Relaxed structures from a DFT study of these cases:
- bis(diethylamino)silane adsorbed on a full inhibitor layer of (dimethylamino)trimethylsilane (bound by SiMe3(NMe2) + H* → SiC3H9* + C2H7N; 0.7 per nm²) on methylated amorphous SiO2 (a model of SiOCH), with 2.8 Si-CH3 and 1.4 OH per nm²
- the reaction O-H* + SiH2(NEt2)2 → O-SiH2(NEt2)* + HNEt2 (SiH2(NEt2)2 = bis(diethylamino)silane) at a full inhibitor layer of (dimethylamino)trimethylsilane (bound by SiMe3(NMe2) + H* → SiC3H9* + C2H7N; 0.7 per nm²) on methylated amorphous SiO2 (a model of SiOCH), with 2.8 Si-CH3 and 1.4 OH per nm²
- the reaction O-[C3H9Si]* + SiH2(NEt2)2 → O-SiH2(NEt2)* + [C3H9Si]NEt2 (SiH2(NEt2)2 = bis(diethylamino)silane) at a full inhibitor layer of (dimethylamino)trimethylsilane (bound by SiMe3(NMe2) + H* → SiC3H9* + C2H7N; 0.7 per nm²) on methylated amorphous SiO2 (a model of SiOCH), with 2.8 Si-CH3 and 1.4 OH per nm²

They can include metastable forms and reference structures, such as a clean host or a free molecule. Learned potentials proposed many of the starting structures, and made any amorphous part.

A slab (C15H50N2O56Si31), relaxed in r2SCAN+rVV10 with the first 34 atoms held:
154
Lattice="12.0481 0 0 -0.1842 12.0409 0 0 0 30" pbc="T T F"
H 6.495 8.504 6
H 1.397 2.37 6.221
H 5.891 4.253 6.189
H 11.44 11.547 6.235
O 0.269 11.591 6.618
O 0.771 2.226 6.933
O 8.161 3.645 7.092
H 10.633 4.226 7.212
Si 6.606 3.958 7.436
Si 6.571 8.685 7.449
Si 0.771 0.764 7.654
O 7.192 10.182 7.744
H 2.94 4.14 7.884
Si 9.444 3.98 8.027
O 5.941 2.668 8.148
O 7.549 7.546 8.092
O 5.076 8.57 8.086
O 2.237 0.405 8.21
O 6.488 5.182 8.481
O 9.145 0.083 8.704
O 11.695 0.874 8.784
O 9.067 5.368 8.81
O 3.884 10.753 8.875
O 9.703 2.679 8.951
Si 7.654 6.183 8.968
Si 7.948 10.878 9.001
Si 3.326 0.06 9.346
Si 10.2 1.178 9.301
Si 4.285 9.267 9.312
O 8.806 9.659 9.647
O 2.968 8.441 9.835
O 6.863 11.426 10.101
O 5.329 9.28 10.562
O 2.308 11.819 10.685
Si 3.016 4.296 9.331
O 3.012 5.892 9.463
O 4.473 1.164 9.662
Si 5.367 2.514 9.669
O 4.385 3.745 9.991
O 1.804 3.597 10.152
O 7.307 6.459 10.518
Si 2.848 7.021 10.575
O 6.537 2.623 10.809
O 10.326 1.091 10.904
Si 9.198 9.481 11.214
O 1.405 6.79 11.282
O 11.726 3.266 11.54
O 10.676 10.025 11.485
O 4.133 7.028 11.579
Si 1.297 3.315 11.668
O 9.015 7.967 11.721
Si 7.093 11.469 11.713
Si 10.468 2.336 11.929
O 9.038 3.157 11.879
Si 4.964 8.398 11.914
Si 7.578 2.408 12.038
Si 7.672 7.09 11.953
Si 2.001 0.293 12.133
O 7.943 0.845 12.059
O 8.169 10.347 12.099
O 1.96 1.927 12.216
O 0.313 11.825 12.335
O 6.403 7.961 12.515
O 1.686 4.574 12.644
Si 1.156 6.121 12.746
O 5.857 11.284 12.736
Si 11.429 10.603 12.791
O 3.97 9.247 12.858
O 8 5.97 13.045
O 11.694 6.13 13.345
O 0.26 9.351 13.306
O 2.731 11.616 13.263
O 10.769 1.821 13.417
O 7.061 2.744 13.538
H 9.197 3.891 13.746
O 1.93 7.169 13.735
Si 3.347 10.275 13.95
O 10.396 11.239 13.886
Si 1.134 8.471 14.352
Si 5.962 11.242 14.399
Si 10.326 0.705 14.5
H 7.134 9.13 14.53
O 9.148 4.275 14.632
Si 8.498 5.775 14.586
O 8.776 1.011 14.831
Si 7.379 1.859 14.91
Si 11.308 6.462 14.931
O 2.267 9.49 14.881
H 8.274 10.433 14.857
O 4.53 10.705 14.936
O 6.23 0.713 14.951
O 9.719 6.799 14.97
C 7.253 10.098 15.02
H 6.218 5.519 15.442
O 0.073 7.83 15.392
H 11.417 4.138 15.732
C 7.105 6.076 15.745
H 6.855 7.139 15.733
O 11.232 0.887 15.812
H 2.356 2.101 15.759
H 4.111 1.987 15.92
H 3.315 3.559 16.011
H 0.893 5.004 15.99
C 11.852 5.093 16.027
H 7.093 9.96 16.092
C 3.223 2.505 16.291
H 10.232 9.374 16.32
C 7.235 2.772 16.492
H 6.332 3.381 16.526
H 8.099 3.396 16.704
H 3.282 12.003 16.733
H 7.355 5.804 16.771
H 0.39 11.086 16.861
H 11.581 5.29 17.066
Si 11.309 11.996 17.158
H 7.147 2.017 17.277
C 9.906 9.59 17.342
H 8.854 9.289 17.39
H 5.074 10.533 17.58
N 9.976 11.032 17.594
H 7.922 11.488 17.613
H 2.638 10.776 17.784
C 3.256 11.681 17.774
H 5.521 0.15 18.144
Si 3.004 2.361 18.143
H 0.621 3.071 18.088
H 10.605 7.686 18.091
H 11.751 0.935 18.23
H 11.788 8.989 18.222
C 4.674 11.324 18.218
C 8.818 11.647 18.232
H 9.164 0.69 18.251
C 10.726 8.75 18.312
H 1.69 4.413 18.508
N 2.791 0.687 18.556
C 1.502 3.347 18.668
H 4.625 4.166 18.742
H 5.402 2.583 18.846
C 4.473 3.123 19.038
H 4.7 10.966 19.249
H 10.424 8.927 19.346
C 8.547 11.157 19.648
H 1.263 3.22 19.726
H 8.324 10.088 19.662
H 0.589 11.226 19.686
H 2.056 10.252 19.832
C 2.575 0.362 19.964
H 4.306 3.115 20.119
H 7.687 11.679 20.073
C 1.553 11.151 20.193
H 9.415 11.333 20.287
H 2.063 1.211 20.427
H 3.528 0.254 20.507
H 1.369 11.017 21.26

A slab (C8H31NO56Si30), relaxed in r2SCAN+rVV10 with the first 34 atoms held:
126
Lattice="12.0481 0 0 -0.1842 12.0409 0 0 0 30" pbc="T T F"
H 6.495 8.504 6
H 1.397 2.37 6.221
H 5.891 4.253 6.189
H 11.44 11.547 6.235
O 0.269 11.591 6.618
O 0.771 2.226 6.933
O 8.161 3.645 7.092
H 10.633 4.226 7.212
Si 6.606 3.958 7.436
Si 6.571 8.685 7.449
Si 0.771 0.764 7.654
O 7.192 10.182 7.744
H 2.94 4.14 7.884
Si 9.444 3.98 8.027
O 5.941 2.668 8.148
O 7.549 7.546 8.092
O 5.076 8.57 8.086
O 2.237 0.405 8.21
O 6.488 5.182 8.481
O 9.145 0.083 8.704
O 11.695 0.874 8.784
O 9.067 5.368 8.81
O 3.884 10.753 8.875
O 9.703 2.679 8.951
Si 7.654 6.183 8.968
Si 7.948 10.878 9.001
Si 3.326 0.06 9.346
Si 10.2 1.178 9.301
Si 4.285 9.267 9.312
O 8.806 9.659 9.647
O 2.968 8.441 9.835
O 6.863 11.426 10.101
O 5.329 9.28 10.562
O 2.308 11.819 10.685
Si 3.016 4.297 9.33
O 3.012 5.892 9.469
O 4.473 1.164 9.661
Si 5.367 2.514 9.67
O 4.385 3.746 9.99
O 1.803 3.594 10.147
O 7.308 6.459 10.518
Si 2.847 7.023 10.579
O 6.536 2.624 10.811
O 10.326 1.089 10.903
Si 9.199 9.482 11.214
O 1.403 6.792 11.285
O 11.727 3.265 11.538
O 10.677 10.026 11.484
O 4.132 7.033 11.583
Si 1.299 3.314 11.663
O 9.017 7.968 11.719
Si 7.092 11.47 11.714
Si 10.467 2.338 11.924
O 9.039 3.159 11.867
Si 4.967 8.4 11.917
Si 7.58 2.412 12.036
Si 7.674 7.09 11.953
Si 2.001 0.292 12.132
O 7.941 0.847 12.061
O 8.169 10.349 12.098
O 1.962 1.926 12.211
O 0.311 11.827 12.334
O 6.407 7.961 12.515
O 1.691 4.574 12.637
Si 1.158 6.119 12.747
O 5.857 11.283 12.738
Si 11.429 10.603 12.79
O 3.98 9.251 12.868
O 8.007 5.97 13.043
O 0.26 9.352 13.306
O 2.73 11.613 13.26
O 10.761 1.825 13.414
O 11.7 6.118 13.356
O 7.075 2.757 13.539
O 1.932 7.17 13.732
H 9.208 3.89 13.752
O 10.393 11.241 13.883
Si 3.351 10.279 13.957
Si 1.137 8.471 14.35
Si 5.956 11.254 14.403
Si 10.324 0.707 14.495
O 9.162 4.28 14.635
Si 8.505 5.777 14.584
H 7.087 9.128 14.614
O 8.778 1.016 14.84
H 8.27 10.417 14.804
O 6.228 0.73 14.937
Si 7.38 1.867 14.912
Si 11.313 6.46 14.94
O 2.269 9.489 14.879
O 4.524 10.723 14.947
O 9.724 6.802 14.97
C 7.251 10.12 15.036
H 6.229 5.504 15.446
O 0.076 7.83 15.391
H 11.456 4.134 15.738
C 7.11 6.075 15.74
H 6.847 7.135 15.715
O 11.239 0.885 15.803
H 0.892 5.048 16.068
C 11.849 5.1 16.055
H 7.138 10.052 16.121
H 10.265 9.392 16.359
C 7.235 2.779 16.497
H 6.337 3.396 16.524
H 0.443 10.983 16.61
H 8.103 3.397 16.709
H 7.366 5.821 16.769
H 11.52 5.288 17.08
Si 11.462 11.943 17.069
H 7.137 2.026 17.282
C 9.981 9.609 17.393
H 8.912 9.38 17.465
N 10.156 11.038 17.668
H 8.135 11.601 17.783
H 0.103 0.842 18.093
H 10.572 7.65 18.083
H 11.841 8.869 18.205
C 10.77 8.698 18.322
H 9.467 0.741 18.383
C 9.065 11.708 18.363
H 10.508 8.87 19.367
H 8.555 10.162 19.797
C 8.834 11.216 19.785
H 8.026 11.779 20.256
H 9.739 11.336 20.383
